Relaxed surfaces of FAgSrS (P4/nmm)

Miller indices refer to the conventional cell with roughly a = 4.0 Å, c = 9.1 Å. A slab's termination, or an adsorbate's site, needn't be the most stable one. Unless it was free, the lattice is the bulk crystal's, which may come from another functional.

A (102) slab (8 Ag, 8 F, 8 S and 8 Sr atoms), relaxed in r2SCAN+rVV10:
32
Lattice="4.0471 0 0 0 12.1301 0 0 0 25.9501" pbc="T T F"
F 3.035 8.656 7.674
S 3.035 0.004 8.013
Ag 3.035 2.622 8.009
Sr 3.035 6.347 8.446
S 1.012 4.083 8.644
Sr 1.012 9.82 8.557
Ag 1.012 1.136 9.184
F 1.012 7.414 9.218
Ag 3.035 12.041 10.675
F 3.035 6.05 10.787
S 3.035 9.42 11.048
Sr 3.035 3.627 11.274
Sr 1.012 7.115 11.734
S 1.012 1.305 11.868
F 1.012 4.687 12.212
Ag 1.012 10.763 12.213
F 3.035 3.37 13.738
Ag 3.035 9.424 13.737
S 3.035 6.751 14.082
Sr 3.035 0.941 14.216
Sr 1.012 4.429 14.676
S 1.012 10.767 14.902
F 1.012 2.007 15.163
Ag 1.012 8.146 15.275
F 3.035 0.642 16.732
Ag 3.035 6.92 16.766
S 3.035 3.974 17.306
Sr 3.035 10.367 17.393
Sr 1.012 1.71 17.504
Ag 1.012 5.434 17.941
S 1.012 8.053 17.937
F 1.012 11.531 18.276

A (111) slab (8 Ag, 8 F, 8 S and 8 Sr atoms), relaxed in r2SCAN+rVV10 with the first 12 atoms held:
32
Lattice="5.7235 0 0 2.8617 9.4769 0 0 0 26.3126" pbc="T T F"
S 2.862 0.471 11.262
F 4.293 6.884 11.792
F 7.154 6.884 11.792
S 5.723 3.821 12.323
Sr 2.862 5.112 12.732
Ag 1.431 1.714 13.156
Ag 4.293 1.714 13.156
Sr 5.723 7.793 13.581
S 2.862 9.084 13.99
F 4.293 6.02 14.52
F 7.154 6.02 14.52
S 2.862 2.956 15.051
S 5.765 1.332 8.165
Ag 1.409 3.31 8.23
Sr 2.887 0.15 8.331
F 4.414 7.836 9.025
F 7.076 7.847 9.023
S 2.839 4.844 9.399
Sr 5.729 6.053 9.963
Ag 5.578 2.413 10.362
Ag 2.807 2.747 10.572
Sr 2.878 8.548 10.72
Sr 5.708 4.356 15.592
Ag 2.916 0.681 15.74
Ag 5.869 1.015 15.95
Sr 2.856 6.852 16.35
S 5.747 8.061 16.914
F 4.171 5.069 17.287
F 7.233 5.057 17.29
Sr 2.837 3.278 17.982
Ag 4.314 0.117 18.082
S 5.682 2.096 18.147

A (112) slab (20 Ag, 20 F, 20 S and 20 Sr atoms), relaxed in r2SCAN+rVV10 with the first 20 atoms held:
80
Lattice="10.6949 0 0 0 11.447 0 0 0 25.9819" pbc="T T F"
Sr 5.678 2.862 11.029
Sr 5.678 8.585 11.029
Sr 8.054 0 12.535
Sr 8.054 5.723 12.535
S 3.003 2.862 12.722
S 3.003 8.585 12.722
Ag 0.753 1.431 12.991
F 6.1 1.431 12.991
Ag 0.753 4.293 12.991
F 6.1 4.293 12.991
Ag 0.753 7.154 12.991
F 6.1 7.154 12.991
Ag 0.753 10.016 12.991
F 6.1 10.016 12.991
S 9.198 2.862 13.26
S 9.198 8.585 13.26
Sr 4.147 0 13.447
Sr 4.147 5.723 13.447
Sr 6.523 2.862 14.952
Sr 6.523 8.585 14.952
Sr 0.274 0 7.879
S 5.754 2.862 7.942
Sr 0.274 5.723 7.879
S 5.754 8.585 7.942
F 9.08 1.335 8.066
S 1.481 2.862 8.119
F 9.08 4.389 8.066
F 9.08 7.058 8.066
S 1.481 8.585 8.119
F 9.08 10.112 8.066
Sr 7.089 0 8.537
Ag 3.686 1.464 8.487
Ag 3.686 4.26 8.487
Sr 7.089 5.723 8.537
Ag 3.686 7.187 8.487
Ag 3.686 9.983 8.487
Sr 9.38 2.862 9.892
Sr 9.38 8.585 9.892
S 4.609 0 10.387
S 4.609 5.723 10.387
F 7.582 1.395 10.549
Ag 2.057 2.862 10.504
F 7.582 4.328 10.549
F 7.582 7.119 10.549
Ag 2.057 8.585 10.504
F 7.582 10.052 10.549
Ag 2.238 0 10.632
Ag 2.238 5.723 10.632
S 10.57 0 10.834
S 10.57 5.723 10.834
S 1.631 0 15.148
S 1.631 5.723 15.148
Ag 9.963 0 15.35
Ag 9.963 5.723 15.35
F 4.618 1.395 15.433
F 4.618 4.328 15.433
F 4.618 7.119 15.433
F 4.618 10.052 15.433
Ag 10.143 2.862 15.478
Ag 10.143 8.585 15.478
S 7.592 0 15.594
S 7.592 5.723 15.594
Sr 2.821 2.862 16.09
Sr 2.821 8.585 16.09
Sr 5.112 0 17.445
Sr 5.112 5.723 17.445
Ag 8.515 1.464 17.494
Ag 8.515 4.26 17.494
Ag 8.515 7.187 17.494
Ag 8.515 9.983 17.494
F 3.121 1.335 17.916
S 0.025 2.862 17.863
F 3.121 4.389 17.916
F 3.121 7.058 17.916
S 0.025 8.585 17.863
F 3.121 10.112 17.916
S 6.446 2.862 18.04
S 6.446 8.585 18.04
Sr 1.232 0 18.103
Sr 1.232 5.723 18.103

A (103) slab (10 Ag, 10 F, 10 S and 10 Sr atoms), relaxed in r2SCAN+rVV10:
40
Lattice="4.0471 0 0 0 15.1339 0 0 0 26.2721" pbc="T T F"
F 3.035 7.701 7.628
S 1.012 3.098 7.867
Sr 3.035 5.264 7.955
Ag 1.012 0.738 8.083
S 3.035 11.031 8.606
Sr 1.012 8.658 8.704
F 1.012 6.205 8.921
Ag 3.035 13.573 8.988
Ag 1.012 11.89 10.001
Sr 3.035 2.23 10.228
S 1.012 14.713 10.2
F 3.035 4.653 10.259
S 3.035 7.845 11.11
Sr 1.012 5.474 11.346
Ag 3.035 10.462 11.261
F 1.012 2.98 11.385
F 3.035 1.322 12.546
Ag 1.012 8.902 12.526
Sr 3.035 13.981 12.576
S 1.012 11.585 12.684
S 3.035 4.595 13.588
Sr 1.012 2.199 13.696
Ag 3.035 7.278 13.746
F 1.012 14.858 13.726
Sr 3.035 10.706 14.926
F 3.035 13.2 14.887
Ag 1.012 5.718 15.011
S 1.012 8.335 15.162
F 1.012 11.527 16.013
Sr 1.012 13.951 16.044
S 3.035 1.467 16.072
Ag 3.035 4.29 16.272
Ag 1.012 2.607 17.284
F 3.035 9.975 17.351
Sr 3.035 7.522 17.568
S 1.012 5.15 17.666
Ag 3.035 0.308 18.19
Sr 1.012 10.916 18.317
S 3.035 13.082 18.406
F 1.012 8.48 18.644
